Relaxed structures from a DFT study of an S vacancy near the interface of amorphous HfO2 on monolayer WS2

They can include metastable forms and reference structures, such as a clean host or a free molecule. Learned potentials proposed many of the starting structures, and made any amorphous part.

A periodic cell (H8Hf46O96S31W16, charge +2), relaxed in r2SCAN+rVV10:
197
Lattice="12.6808 0 0 0 10.9819 0 0 0 19.6542" pbc="T T T"
S 1.412 1.314 1.544
S 4.536 1.298 1.542
S 7.723 1.29 1.492
S 10.943 1.298 1.517
S 9.343 4.04 1.49
S 6.121 4.053 1.505
S 12.57 4.113 1.547
S 7.724 6.793 1.496
S 11.02 6.781 1.516
S 9.36 9.534 1.523
S 12.572 9.456 1.529
S 2.936 4.12 1.596
S 4.454 6.797 1.593
S 2.953 9.469 1.58
S 6.117 9.519 1.556
W 9.326 0.393 3.048
W 7.734 3.137 3.033
W 9.336 5.879 3.031
W 2.968 0.378 3.116
W 6.143 0.382 3.082
W 12.512 0.362 3.077
W 1.399 3.147 3.136
W 4.557 3.139 3.098
W 10.932 3.148 3.059
W 6.14 5.877 3.072
W 12.577 5.912 3.139
W 4.54 8.604 3.142
W 7.739 8.615 3.063
W 10.963 8.596 3.065
W 2.924 5.905 3.194
W 1.406 8.527 3.153
S 7.745 1.315 4.609
S 10.901 1.306 4.607
S 6.176 4.048 4.62
S 9.324 4.055 4.592
S 7.755 6.782 4.606
S 10.912 6.763 4.619
S 9.348 9.523 4.582
S 12.522 9.513 4.645
S 1.378 1.286 4.655
S 4.569 1.302 4.653
S 3.002 4.052 4.708
S 12.477 4.077 4.667
S 4.582 6.764 4.696
S 2.954 9.52 4.693
S 6.175 9.535 4.656
S 1.394 6.784 4.782
H 9.057 10.096 6.731
O 2.436 2.037 7.187
H 9.03 3.437 7.193
H 11.09 7.444 7.204
O 11.84 10.655 7.244
O 12.035 2.579 7.289
H 6.275 5.457 7.437
O 12.034 7.526 7.392
O 9.104 10.829 7.353
O 6.694 6.333 7.526
Hf 10.693 1.208 7.603
O 1.558 4.784 7.595
O 3.6 6.655 7.595
O 5.293 3.906 7.765
O 4.271 9.817 7.818
O 8.931 2.815 7.933
O 1.867 9.799 7.955
Hf 3.061 0.539 8.329
O 5.13 1.118 8.256
Hf 1.002 2.876 8.336
Hf 3.565 4.763 8.271
O 10.977 4.993 8.349
Hf 12.612 9.303 8.426
O 7.531 8.997 8.485
Hf 0.069 5.838 8.583
Hf 3.221 8.239 8.643
Hf 6.549 2.616 8.673
Hf 5.941 10.229 8.861
O 1.256 7.538 9.049
O 7.463 0.706 9.259
O 0.992 1.137 9.294
Hf 7.167 7.059 9.266
O 9.081 6.454 9.434
O 10.659 8.864 9.417
Hf 9.054 10.077 9.438
O 10.46 0.719 9.483
O 2.943 3.211 9.55
O 7.434 4.432 9.557
Hf 9.568 4.421 9.636
O 5.257 8.101 9.576
O 0.567 4.277 9.905
O 3.663 5.58 10.143
O 3.122 0.201 10.326
O 0.408 9.721 10.37
O 5.903 2.572 10.532
O 12.151 6.565 10.456
O 11.091 3.209 10.591
O 3.019 8.304 10.776
O 5.75 10.599 10.79
O 8.403 8.564 10.866
O 8.521 2.688 11.026
Hf 10.174 7.373 10.964
O 6.465 6.253 11.1
Hf 1.121 0.548 11.202
Hf 0.848 7.951 11.194
Hf 4.579 6.984 11.323
O 8.836 10.959 11.336
Hf 7.06 1.098 11.447
Hf 10.272 1.598 11.358
Hf 2.893 4.016 11.435
O 10.219 5.357 11.399
Hf 6.806 4.197 11.568
Hf 12.165 4.695 11.652
Hf 3.999 10.213 11.871
O 1.487 5.469 11.964
O 1.749 2.337 12.091
O 11.603 8.29 12.146
O 12.008 0.787 12.236
O 4.837 4.314 12.274
O 5.206 8.626 12.494
O 2.036 10.278 12.505
Hf 8.231 9.33 12.784
O 9.249 7.425 13.009
O 4.506 0.663 13.06
O 6.817 2.477 13.056
O 8.155 4.718 13.055
O 1.476 7.92 13.053
O 3.73 6.591 13.177
O 7.101 10.911 13.203
O 9.774 1.731 13.333
O 12.274 3.607 13.386
O 9.925 9.864 13.555
O 2.754 4.057 13.68
O 12.164 6.179 13.655
Hf 1.766 6.106 14.004
Hf 11.037 7.972 14.08
Hf 11.149 0.394 14.177
Hf 1.305 2.629 14.157
O 5.994 5.994 14.223
Hf 8.505 3.061 14.305
Hf 8.028 6.323 14.413
Hf 5.011 7.798 14.354
O 7.165 8.36 14.419
Hf 1.587 9.49 14.401
Hf 5.864 0.935 14.463
Hf 4.609 4.509 14.452
O 12.226 9.617 14.593
O 1.693 0.586 14.693
O 3.546 9.152 14.855
O 4.767 2.556 15.16
Hf 11.541 4.819 15.181
O 9.967 6.208 15.154
O 0.915 4.602 15.34
O 12.422 1.803 15.385
O 1.378 7.568 15.399
O 10.159 3.311 15.491
O 7.791 4.569 15.547
O 3.403 5.834 15.508
O 7.493 1.834 15.559
O 5.697 10.35 15.704
O 10.153 0.589 15.86
O 9.875 8.765 15.919
O 2.251 2.644 16.138
O 11.961 6.628 16.39
O 5.231 7.844 16.39
O 7.827 6.971 16.504
Hf 7.075 8.946 16.603
Hf 1.264 0.768 16.742
O 5.268 4.546 16.652
O 1.628 9.717 16.668
Hf 3.882 9.557 16.867
Hf 11.201 2.144 17.067
Hf 4.214 2.515 17.125
Hf 10.137 7.149 17.12
O 11.803 4.151 17.186
O 8.057 10.58 17.232
O 3.326 0.58 17.336
Hf 1.206 4.039 17.312
Hf 0.807 7.778 17.254
Hf 7.167 5.122 17.353
Hf 10.235 10.223 17.392
O 12.048 0.172 17.455
Hf 7.727 1.614 17.522
Hf 3.783 6.035 17.469
O 3.057 7.962 17.838
O 1.595 5.979 17.891
O 5.785 1.625 17.968
O 11.572 8.496 17.977
O 0.528 2.272 18.051
O 3.226 4.047 18.105
O 7.797 3.496 18.203
O 5.64 9.484 18.181
O 9.726 1.344 18.251
O 9.155 5.713 18.286
O 8.911 8.537 18.287
H 5.84 10.374 18.513
H 9.536 4.879 18.587
O 5.648 6.187 18.57
H 5.801 7.088 18.884
H 8.774 8.288 19.204

A periodic cell (H8Hf46O96S31W16, charge -4), relaxed in r2SCAN+rVV10:
197
Lattice="12.6808 0 0 0 10.9819 0 0 0 19.6542" pbc="T T T"
S 7.71 1.391 1.261
S 7.768 6.921 1.443
S 11.018 6.883 1.419
S 1.445 1.413 1.505
S 4.565 1.41 1.505
S 10.959 1.376 1.519
S 6.179 4.143 1.497
S 9.373 4.13 1.474
S 12.571 4.229 1.541
S 4.512 6.918 1.516
S 2.997 9.545 1.515
S 12.602 9.527 1.459
S 6.159 9.672 1.524
S 9.407 9.691 1.488
S 2.991 4.263 1.595
W 12.579 0.41 3.039
W 6.262 0.57 3.038
W 9.181 0.615 3.009
W 7.778 3.106 3.006
W 6.201 6.019 3.038
W 9.362 6.011 3.005
W 1.425 8.522 3.049
W 7.78 8.742 3.015
W 11.01 8.657 3.023
W 2.992 0.451 3.065
W 4.598 3.242 3.082
W 10.956 3.24 3.062
W 1.434 3.251 3.106
W 12.507 6.064 3.127
W 4.607 8.69 3.099
W 3.061 6.072 3.199
S 9.387 9.681 4.509
S 1.411 1.369 4.613
S 4.601 1.385 4.613
S 10.91 1.353 4.599
S 6.24 4.148 4.576
S 9.326 4.147 4.577
S 12.51 4.159 4.642
S 7.796 6.925 4.574
S 10.892 6.882 4.634
S 2.983 9.589 4.621
S 12.593 9.569 4.578
S 6.221 9.681 4.612
S 7.739 1.443 4.747
S 3.045 4.15 4.686
S 1.423 6.841 4.734
S 4.688 6.892 4.695
H 8.967 10.096 6.615
H 11.489 7.416 6.723
H 8.901 3.386 7.129
O 2.457 2.031 7.295
H 6.283 5.459 7.322
O 11.921 10.676 7.342
Hf 10.683 1.173 7.415
O 12.172 7.499 7.415
O 9.149 10.682 7.368
O 11.999 2.577 7.466
O 6.661 6.309 7.592
O 3.618 6.607 7.641
O 1.546 4.739 7.671
O 5.31 3.858 7.804
O 4.285 9.756 7.887
O 8.864 2.865 7.953
O 1.895 9.738 8.048
Hf 3.569 4.711 8.221
Hf 3.075 0.491 8.344
O 5.133 1.079 8.306
Hf 1.014 2.832 8.388
O 11.025 4.957 8.43
Hf 12.64 9.272 8.444
O 7.522 8.949 8.529
Hf 0.089 5.826 8.585
Hf 6.568 2.587 8.653
Hf 3.25 8.171 8.7
Hf 5.957 10.2 8.871
O 1.297 7.468 9.147
O 7.469 0.667 9.257
Hf 7.161 7.017 9.293
O 10.378 0.761 9.387
O 1.038 1.095 9.354
O 9.086 6.416 9.443
Hf 9.079 10.055 9.392
O 10.687 8.847 9.461
O 3.001 3.196 9.591
O 7.417 4.429 9.603
Hf 9.557 4.381 9.629
O 5.257 8.033 9.637
O 0.681 4.242 10.04
O 3.619 5.595 10.123
O 3.159 0.16 10.355
O 0.438 9.668 10.416
O 5.931 2.534 10.541
O 12.128 6.532 10.46
O 11.109 3.203 10.608
O 5.786 10.554 10.815
O 3.041 8.265 10.857
O 8.412 8.53 10.882
O 8.536 2.656 11.001
Hf 10.169 7.351 10.967
Hf 1.152 0.498 11.235
O 6.495 6.233 11.154
Hf 0.856 7.88 11.234
Hf 10.282 1.557 11.287
O 8.845 10.924 11.323
Hf 7.081 1.07 11.448
Hf 2.776 4.052 11.382
O 10.197 5.332 11.424
Hf 4.586 6.885 11.375
Hf 6.788 4.166 11.582
Hf 12.137 4.695 11.67
Hf 4.023 10.144 11.877
O 1.445 5.577 11.995
O 1.749 2.309 12.114
O 12.005 0.76 12.195
O 4.796 4.381 12.228
O 11.601 8.241 12.162
O 5.248 8.578 12.501
O 2.079 10.262 12.551
Hf 8.216 9.296 12.787
O 9.243 7.396 13.026
O 4.54 0.569 13.098
O 6.809 2.448 13.059
O 8.145 4.674 13.066
O 1.463 7.932 13.105
O 3.714 6.6 13.24
O 7.134 10.904 13.231
O 9.767 1.718 13.287
O 12.284 3.616 13.393
O 9.918 9.839 13.532
O 2.712 4.084 13.66
O 12.151 6.182 13.713
Hf 11.134 0.393 14.148
Hf 1.739 6.116 14.053
Hf 11.012 7.967 14.107
Hf 1.296 2.63 14.168
O 5.984 5.987 14.208
Hf 8.484 3.007 14.343
Hf 8.025 6.29 14.424
Hf 5.029 7.809 14.383
O 7.175 8.328 14.435
Hf 1.58 9.486 14.442
Hf 5.88 0.898 14.511
Hf 4.572 4.53 14.451
O 12.217 9.622 14.561
O 1.687 0.581 14.693
O 3.529 9.117 14.894
O 4.734 2.54 15.094
Hf 11.523 4.808 15.225
O 9.964 6.191 15.178
O 12.402 1.794 15.349
O 0.898 4.6 15.369
O 1.312 7.569 15.443
O 10.157 3.288 15.466
O 7.777 4.545 15.532
O 3.357 5.812 15.538
O 7.487 1.798 15.616
O 5.679 10.279 15.706
O 10.157 0.553 15.813
O 9.904 8.716 15.895
O 2.219 2.647 16.122
O 5.213 7.785 16.395
O 11.948 6.564 16.486
O 7.83 6.93 16.503
O 5.254 4.53 16.57
Hf 1.256 0.763 16.742
Hf 7.065 8.882 16.69
O 1.611 9.712 16.684
Hf 3.885 9.551 16.91
Hf 11.183 2.109 17.062
Hf 4.192 2.539 17.082
O 8.061 10.545 17.119
O 11.783 4.107 17.187
Hf 10.133 7.139 17.172
O 3.316 0.574 17.276
Hf 1.186 4.033 17.347
Hf 0.788 7.77 17.318
O 12.046 0.153 17.397
Hf 7.186 5.074 17.372
Hf 10.224 10.213 17.39
Hf 3.78 6.03 17.502
Hf 7.677 1.53 17.662
O 3.021 7.947 17.811
O 5.72 1.659 17.895
O 1.581 5.97 17.91
O 11.553 8.519 17.944
O 0.511 2.244 18.015
O 7.86 3.433 18.101
O 3.209 4.05 18.055
O 9.732 1.257 18.192
O 9.128 5.673 18.246
O 5.63 9.381 18.179
O 8.879 8.544 18.263
O 5.65 6.037 18.52
H 9.47 5.014 18.87
H 5.813 9.859 19.006
H 8.8 8.498 19.229
H 5.714 6.475 19.386

A periodic cell (H8Hf46O96S31W16, charge -3, net moment 1 μB), relaxed in r2SCAN+rVV10:
197
Lattice="12.6808 0 0 0 10.9819 0 0 0 19.6542" pbc="T T T"
S 7.745 1.407 1.42
S 11.02 6.878 1.402
S 1.458 1.414 1.524
S 4.577 1.405 1.513
S 10.991 1.407 1.504
S 6.177 4.146 1.499
S 9.409 4.135 1.475
S 12.609 4.244 1.544
S 7.778 6.906 1.459
S 2.996 9.56 1.529
S 6.177 9.646 1.526
S 12.598 9.565 1.455
S 9.423 9.659 1.499
S 3.012 4.239 1.589
S 4.511 6.901 1.553
W 12.56 0.443 3.05
W 9.316 0.552 3.025
W 7.792 3.223 3.02
W 9.385 5.988 3.012
W 11.023 8.637 3.03
W 7.792 8.732 3.031
W 3.015 0.463 3.082
W 6.201 0.507 3.058
W 4.615 3.232 3.096
W 1.471 3.252 3.116
W 10.985 3.253 3.065
W 6.206 5.989 3.055
W 12.53 6.104 3.108
W 1.401 8.573 3.064
W 4.622 8.699 3.105
W 3.053 6.011 3.213
S 9.413 9.643 4.529
S 1.423 1.371 4.618
S 4.61 1.384 4.639
S 7.77 1.435 4.63
S 10.945 1.386 4.612
S 6.239 4.151 4.606
S 9.374 4.158 4.59
S 12.542 4.19 4.638
S 7.81 6.903 4.585
S 10.911 6.867 4.64
S 2.995 9.595 4.632
S 6.23 9.65 4.632
S 12.578 9.597 4.595
S 3.063 4.129 4.708
S 1.441 6.866 4.731
S 4.684 6.892 4.684
H 8.991 10.101 6.63
H 11.449 7.41 6.762
H 8.922 3.402 7.141
O 2.454 2.019 7.283
O 11.905 10.668 7.342
O 12.012 2.579 7.443
H 6.278 5.446 7.357
O 12.162 7.492 7.42
O 9.129 10.725 7.36
Hf 10.69 1.18 7.465
O 6.662 6.306 7.588
O 3.62 6.61 7.625
O 1.55 4.74 7.666
O 5.309 3.86 7.792
O 8.867 2.846 7.94
O 4.282 9.753 7.882
O 1.891 9.734 8.04
Hf 3.569 4.718 8.221
Hf 3.069 0.483 8.34
O 5.134 1.076 8.293
Hf 1.022 2.83 8.383
O 11.02 4.949 8.432
Hf 12.638 9.267 8.446
O 7.522 8.956 8.517
Hf 0.087 5.818 8.59
Hf 6.56 2.588 8.657
Hf 3.248 8.166 8.697
Hf 5.951 10.2 8.872
O 1.294 7.466 9.142
O 7.466 0.671 9.26
O 1.03 1.093 9.349
Hf 7.158 7.027 9.289
O 10.388 0.755 9.408
O 9.08 6.413 9.445
Hf 9.072 10.057 9.397
O 10.677 8.847 9.454
O 2.998 3.195 9.582
O 7.416 4.418 9.594
Hf 9.555 4.381 9.64
O 5.254 8.036 9.634
O 0.68 4.242 10.038
O 3.609 5.6 10.114
O 3.15 0.155 10.349
O 0.431 9.666 10.413
O 5.919 2.536 10.537
O 12.125 6.532 10.46
O 11.109 3.2 10.613
O 5.777 10.558 10.813
O 3.038 8.261 10.857
O 8.406 8.534 10.874
O 8.535 2.658 11.007
Hf 10.165 7.351 10.964
O 6.491 6.234 11.142
Hf 1.144 0.497 11.234
Hf 0.854 7.88 11.232
Hf 10.283 1.559 11.304
O 8.843 10.925 11.323
Hf 7.077 1.073 11.441
Hf 2.768 4.047 11.376
O 10.197 5.332 11.425
Hf 4.581 6.877 11.377
Hf 6.777 4.17 11.573
Hf 12.137 4.694 11.674
Hf 4.012 10.134 11.866
O 1.442 5.573 11.995
O 1.741 2.309 12.111
O 12.002 0.755 12.208
O 4.788 4.398 12.217
O 11.595 8.242 12.161
O 5.246 8.574 12.498
O 2.068 10.257 12.546
Hf 8.211 9.3 12.782
O 6.796 2.457 13.046
O 9.235 7.399 13.021
O 4.515 0.57 13.086
O 8.139 4.686 13.055
O 1.454 7.927 13.105
O 3.709 6.601 13.245
O 7.123 10.907 13.218
O 9.764 1.716 13.295
O 12.277 3.611 13.395
O 9.91 9.84 13.535
O 2.711 4.077 13.658
O 12.147 6.178 13.713
Hf 1.734 6.111 14.053
Hf 11.006 7.964 14.101
Hf 11.129 0.387 14.16
Hf 1.292 2.626 14.168
O 5.979 5.99 14.211
Hf 8.487 3.028 14.309
Hf 8.02 6.296 14.423
Hf 5.024 7.813 14.379
O 7.172 8.334 14.435
Hf 1.571 9.482 14.438
Hf 5.856 0.897 14.483
Hf 4.567 4.53 14.452
O 12.208 9.617 14.569
O 1.68 0.576 14.694
O 3.519 9.111 14.889
O 4.731 2.54 15.099
Hf 11.519 4.804 15.226
O 9.961 6.194 15.173
O 12.397 1.788 15.356
O 0.895 4.59 15.368
O 1.307 7.563 15.443
O 10.145 3.288 15.47
O 7.773 4.544 15.528
O 3.352 5.804 15.541
O 7.484 1.804 15.567
O 5.675 10.282 15.683
O 10.14 0.553 15.825
O 9.892 8.721 15.901
O 2.221 2.637 16.125
O 5.211 7.796 16.401
O 11.945 6.553 16.49
O 7.821 6.932 16.5
O 5.25 4.526 16.577
Hf 1.251 0.756 16.745
Hf 7.056 8.885 16.669
O 1.605 9.706 16.685
Hf 3.871 9.54 16.9
Hf 11.181 2.105 17.067
Hf 4.195 2.52 17.085
O 8.044 10.542 17.149
O 11.781 4.099 17.19
Hf 10.129 7.136 17.165
O 3.315 0.567 17.285
Hf 1.185 4.021 17.346
Hf 0.785 7.76 17.317
O 12.034 0.151 17.408
Hf 7.174 5.076 17.366
Hf 10.218 10.206 17.396
Hf 3.77 6.016 17.503
Hf 7.692 1.555 17.559
O 3.018 7.938 17.814
O 5.743 1.622 17.885
O 1.582 5.957 17.912
O 11.55 8.514 17.944
O 0.51 2.236 18.023
O 7.821 3.439 18.131
O 3.211 4.031 18.061
O 9.711 1.273 18.198
O 9.123 5.666 18.235
O 5.617 9.406 18.173
O 8.878 8.535 18.266
O 5.64 6.041 18.529
H 9.479 4.984 18.822
H 5.811 10.096 18.822
H 8.781 8.439 19.225
H 5.718 6.526 19.365

A periodic cell (H8Hf46O96S31W16, charge -2), relaxed in r2SCAN+rVV10:
197
Lattice="12.6808 0 0 0 10.9819 0 0 0 19.6542" pbc="T T T"
S 11.048 6.922 1.436
S 1.486 1.412 1.522
S 4.6 1.393 1.518
S 7.785 1.397 1.465
S 11.018 1.413 1.492
S 6.196 4.14 1.508
S 9.431 4.136 1.472
S 12.651 4.252 1.536
S 7.787 6.896 1.466
S 2.992 9.542 1.546
S 6.177 9.628 1.529
S 12.585 9.57 1.454
S 9.397 9.661 1.476
S 3.039 4.225 1.593
S 4.517 6.877 1.58
W 9.392 0.502 3.026
W 7.819 3.235 3.026
W 9.408 5.986 3.008
W 7.799 8.724 3.038
W 10.982 8.722 3.026
W 3.034 0.456 3.089
W 6.21 0.483 3.064
W 12.576 0.458 3.051
W 1.504 3.242 3.12
W 4.64 3.219 3.106
W 11.014 3.256 3.054
W 6.223 5.977 3.071
W 12.616 6.138 3.078
W 1.367 8.574 3.073
W 4.629 8.686 3.116
W 3.065 5.969 3.245
S 1.445 1.368 4.627
S 4.633 1.37 4.649
S 7.812 1.416 4.598
S 10.97 1.404 4.606
S 6.263 4.139 4.621
S 9.408 4.161 4.582
S 12.57 4.209 4.621
S 7.836 6.89 4.592
S 10.961 6.887 4.589
S 2.996 9.587 4.636
S 6.236 9.636 4.642
S 9.393 9.633 4.563
S 12.578 9.607 4.601
S 3.089 4.103 4.727
S 1.477 6.874 4.749
S 4.701 6.882 4.702
H 8.966 10.107 6.665
H 11.369 7.439 6.817
H 8.934 3.411 7.154
O 2.459 2.048 7.284
O 11.868 10.666 7.317
O 12.003 2.584 7.412
H 6.259 5.444 7.385
O 12.133 7.512 7.409
O 9.103 10.757 7.367
Hf 10.674 1.192 7.508
O 6.666 6.304 7.578
O 1.545 4.755 7.654
O 3.612 6.61 7.651
O 5.294 3.867 7.803
O 8.87 2.833 7.935
O 4.27 9.776 7.865
O 1.872 9.762 8.018
Hf 3.061 0.508 8.342
O 5.129 1.085 8.291
Hf 3.554 4.716 8.257
Hf 1.002 2.848 8.379
O 10.984 4.973 8.399
Hf 12.62 9.283 8.438
O 7.519 8.96 8.512
Hf 0.067 5.822 8.588
Hf 6.551 2.592 8.666
Hf 3.224 8.196 8.674
Hf 5.941 10.201 8.87
O 1.272 7.489 9.117
O 7.457 0.673 9.267
O 1.004 1.105 9.336
Hf 7.154 7.026 9.285
O 10.396 0.744 9.43
Hf 9.058 10.057 9.412
O 9.071 6.425 9.451
O 10.665 8.851 9.451
O 2.961 3.2 9.608
O 7.418 4.418 9.59
Hf 9.555 4.393 9.638
O 5.252 8.063 9.616
O 0.595 4.258 9.973
O 3.638 5.575 10.154
O 3.133 0.179 10.35
O 0.414 9.687 10.402
O 5.909 2.539 10.539
O 12.129 6.542 10.466
O 11.086 3.197 10.611
O 3.024 8.286 10.819
O 5.756 10.563 10.807
O 8.396 8.536 10.878
O 8.519 2.657 11.019
Hf 10.162 7.354 10.967
O 6.465 6.228 11.135
Hf 1.131 0.517 11.225
Hf 0.842 7.91 11.217
Hf 10.269 1.564 11.323
Hf 4.574 6.937 11.347
O 8.834 10.927 11.331
Hf 7.064 1.07 11.444
Hf 2.849 4.027 11.435
O 10.201 5.337 11.417
Hf 6.787 4.165 11.578
Hf 12.144 4.685 11.665
Hf 3.998 10.167 11.876
O 1.456 5.502 11.993
O 1.741 2.314 12.118
O 11.997 0.761 12.217
O 11.592 8.255 12.161
O 4.812 4.305 12.271
O 5.215 8.595 12.511
O 2.046 10.255 12.533
Hf 8.211 9.298 12.787
O 9.234 7.397 13.02
O 4.504 0.609 13.078
O 6.807 2.448 13.055
O 8.147 4.686 13.055
O 1.465 7.909 13.082
O 3.712 6.575 13.198
O 7.104 10.893 13.212
O 9.762 1.709 13.31
O 12.269 3.601 13.398
O 9.908 9.838 13.542
O 2.726 4.056 13.694
O 12.15 6.17 13.697
Hf 1.742 6.096 14.036
Hf 11.01 7.955 14.097
Hf 11.13 0.378 14.166
Hf 1.288 2.616 14.172
O 5.98 5.974 14.211
Hf 8.491 3.028 14.308
Hf 8.016 6.294 14.422
Hf 5.002 7.78 14.374
O 7.157 8.326 14.429
Hf 1.567 9.471 14.425
Hf 5.856 0.897 14.481
Hf 4.586 4.501 14.467
O 12.207 9.605 14.576
O 1.676 0.565 14.696
O 3.518 9.107 14.877
O 4.737 2.522 15.133
Hf 11.523 4.795 15.213
O 9.957 6.183 15.165
O 12.396 1.779 15.367
O 0.9 4.584 15.366
O 1.316 7.553 15.425
O 10.144 3.283 15.479
O 7.768 4.538 15.53
O 3.382 5.834 15.52
O 7.484 1.801 15.563
O 5.671 10.293 15.684
O 10.136 0.55 15.833
O 9.88 8.719 15.9
O 2.22 2.621 16.135
O 5.21 7.801 16.401
O 11.943 6.56 16.46
O 7.815 6.929 16.496
O 5.25 4.52 16.594
Hf 1.244 0.745 16.746
Hf 7.048 8.887 16.651
O 1.602 9.695 16.678
Hf 3.864 9.531 16.888
Hf 11.179 2.103 17.069
Hf 4.194 2.495 17.108
Hf 10.124 7.128 17.146
O 11.781 4.101 17.189
O 8.038 10.538 17.167
O 3.309 0.555 17.304
Hf 1.183 4.01 17.343
Hf 0.783 7.752 17.296
O 12.029 0.141 17.418
Hf 7.169 5.075 17.364
Hf 10.214 10.197 17.395
Hf 7.702 1.56 17.541
Hf 3.768 6.012 17.494
O 3.019 7.932 17.817
O 5.755 1.602 17.913
O 1.581 5.951 17.899
O 11.546 8.495 17.946
O 0.502 2.229 18.03
O 7.815 3.441 18.145
O 3.209 4.024 18.064
O 9.708 1.274 18.211
O 9.125 5.669 18.243
O 5.609 9.442 18.168
O 8.874 8.52 18.263
O 5.635 6.05 18.533
H 5.799 10.25 18.663
H 9.49 4.943 18.765
H 8.746 8.357 19.206
H 5.729 6.583 19.335

A periodic cell (H8Hf46O96S31W16, charge -1, net moment 1 μB), relaxed in r2SCAN+rVV10:
197
Lattice="12.6808 0 0 0 10.9819 0 0 0 19.6542" pbc="T T T"
S 1.257 1.403 1.512
S 4.433 1.401 1.504
S 7.63 1.394 1.484
S 10.799 1.426 1.539
S 2.837 4.145 1.522
S 6.032 4.142 1.496
S 9.241 4.21 1.548
S 12.338 4.236 1.544
S 1.21 6.913 1.505
S 4.423 6.909 1.519
S 7.682 6.885 1.508
S 2.859 9.645 1.511
S 6.047 9.634 1.529
S 9.269 9.571 1.536
S 12.37 9.572 1.494
W 2.849 0.492 3.076
W 6.035 0.49 3.065
W 9.206 0.48 3.064
W 12.37 0.462 3.074
W 1.261 3.239 3.089
W 4.444 3.233 3.066
W 7.62 3.231 3.059
W 10.79 3.268 3.108
W 2.844 5.981 3.071
W 6.035 5.98 3.057
W 12.345 6.068 3.124
W 10.856 8.6 3.078
W 1.279 8.714 3.078
W 4.447 8.731 3.078
W 7.627 8.695 3.073
W 9.196 6.002 3.152
S 1.252 1.392 4.634
S 4.447 1.405 4.631
S 7.616 1.4 4.625
S 10.773 1.391 4.636
S 2.866 4.15 4.637
S 6.034 4.15 4.614
S 4.448 6.888 4.623
S 2.865 9.643 4.643
S 6.046 9.641 4.638
S 9.246 9.59 4.584
S 12.362 9.604 4.623
S 9.179 4.141 4.67
S 12.377 4.189 4.658
S 1.284 6.885 4.662
S 7.588 6.893 4.657
S 10.761 6.871 4.703
H 8.987 10.111 6.678
H 11.352 7.433 6.875
H 8.978 3.402 7.16
O 2.475 2.034 7.25
O 11.896 10.671 7.309
O 12.039 2.58 7.376
H 6.275 5.422 7.439
O 12.164 7.514 7.398
O 9.137 10.767 7.372
Hf 10.701 1.197 7.539
O 1.584 4.76 7.64
O 6.674 6.296 7.592
O 3.631 6.621 7.651
O 5.318 3.871 7.805
O 4.299 9.785 7.849
O 8.915 2.822 7.941
O 1.9 9.769 8.005
Hf 3.09 0.517 8.339
O 5.158 1.09 8.283
Hf 3.587 4.729 8.282
Hf 1.03 2.85 8.361
O 11.014 4.98 8.383
Hf 12.646 9.287 8.435
O 7.549 8.966 8.503
Hf 0.101 5.822 8.591
Hf 6.581 2.591 8.673
Hf 3.252 8.211 8.672
Hf 5.968 10.204 8.87
O 1.3 7.499 9.109
O 7.487 0.675 9.268
O 1.038 1.112 9.327
Hf 7.188 7.034 9.289
O 10.438 0.73 9.448
O 9.102 6.425 9.447
O 10.696 8.845 9.441
Hf 9.088 10.053 9.418
O 2.985 3.196 9.6
O 7.456 4.411 9.586
Hf 9.592 4.394 9.633
O 5.284 8.077 9.611
O 0.609 4.256 9.947
O 3.685 5.565 10.168
O 3.163 0.177 10.346
O 0.441 9.695 10.393
O 5.939 2.539 10.543
O 12.171 6.541 10.47
O 11.117 3.192 10.603
O 3.055 8.288 10.812
O 5.785 10.567 10.806
O 8.429 8.533 10.874
O 8.55 2.655 11.025
Hf 10.2 7.349 10.964
O 6.497 6.229 11.13
Hf 1.163 0.52 11.218
Hf 0.874 7.922 11.211
Hf 10.302 1.566 11.333
Hf 4.61 6.953 11.341
O 8.866 10.925 11.333
Hf 7.096 1.068 11.447
Hf 2.91 4.008 11.448
O 10.24 5.334 11.409
Hf 6.831 4.165 11.578
Hf 12.186 4.676 11.659
Hf 4.031 10.175 11.88
O 1.504 5.465 11.99
O 1.783 2.308 12.115
O 12.035 0.763 12.219
O 11.628 8.259 12.155
O 4.863 4.286 12.285
O 5.247 8.6 12.512
O 2.073 10.247 12.524
Hf 8.252 9.297 12.785
O 9.274 7.395 13.015
O 4.536 0.619 13.079
O 6.848 2.444 13.059
O 8.189 4.684 13.055
O 1.504 7.896 13.073
O 3.755 6.568 13.189
O 7.137 10.886 13.209
O 9.8 1.704 13.316
O 12.305 3.588 13.393
O 9.948 9.836 13.542
O 2.778 4.039 13.697
O 12.191 6.161 13.683
Hf 1.788 6.084 14.026
Hf 11.054 7.947 14.089
Hf 11.174 0.371 14.162
Hf 1.33 2.606 14.166
O 6.024 5.968 14.217
Hf 8.533 3.026 14.307
Hf 8.059 6.292 14.418
Hf 5.042 7.771 14.369
O 7.196 8.324 14.427
Hf 1.607 9.46 14.418
Hf 5.896 0.895 14.476
Hf 4.636 4.487 14.468
O 12.249 9.596 14.576
O 1.719 0.554 14.695
O 3.559 9.102 14.869
O 4.788 2.518 15.148
Hf 11.566 4.788 15.202
O 10.001 6.178 15.159
O 12.443 1.772 15.37
O 0.944 4.572 15.351
O 1.367 7.542 15.418
O 10.186 3.279 15.483
O 7.817 4.538 15.533
O 3.432 5.824 15.514
O 7.523 1.801 15.564
O 5.711 10.292 15.682
O 10.181 0.549 15.832
O 9.93 8.718 15.897
O 2.272 2.609 16.131
O 11.989 6.555 16.446
O 5.25 7.799 16.399
O 7.862 6.935 16.5
O 5.3 4.517 16.614
Hf 7.089 8.894 16.633
Hf 1.288 0.734 16.743
O 1.645 9.684 16.676
Hf 3.903 9.522 16.879
Hf 11.224 2.1 17.064
Hf 4.241 2.48 17.117
Hf 10.17 7.122 17.137
O 11.832 4.096 17.183
O 8.08 10.538 17.169
O 3.35 0.545 17.315
Hf 1.235 3.999 17.322
Hf 0.83 7.739 17.288
O 12.073 0.134 17.426
Hf 7.215 5.077 17.359
Hf 10.258 10.192 17.38
Hf 7.748 1.563 17.537
Hf 3.817 6.005 17.483
O 3.069 7.926 17.827
O 5.802 1.583 17.934
O 1.636 5.935 17.879
O 0.552 2.225 18.032
O 11.595 8.472 17.961
O 3.261 4.013 18.071
O 9.75 1.275 18.213
O 7.848 3.444 18.16
O 5.654 9.457 18.163
O 9.177 5.673 18.257
O 8.939 8.523 18.266
O 5.688 6.077 18.537
H 5.841 10.316 18.572
H 9.541 4.917 18.734
H 5.851 6.769 19.19
H 8.831 8.404 19.217
